Relaxed crystal structures

Ti2Mo3Si3 (I4/m), relaxed in r2SCAN:
{"group": "I4/m", "cell": {"a": 9.701, "c": 4.93}, "sites": [["Mo", "4d", 0, 0.5, 0.25], ["Mo", "8h", 0.0755, 0.2207, 0], ["Ti", "8h", 0.423, 0.7249, 0], ["Si", "4e", 0, 0, 0.2469], ["Si", "8h", 0.1649, 0.6668, 0]]}
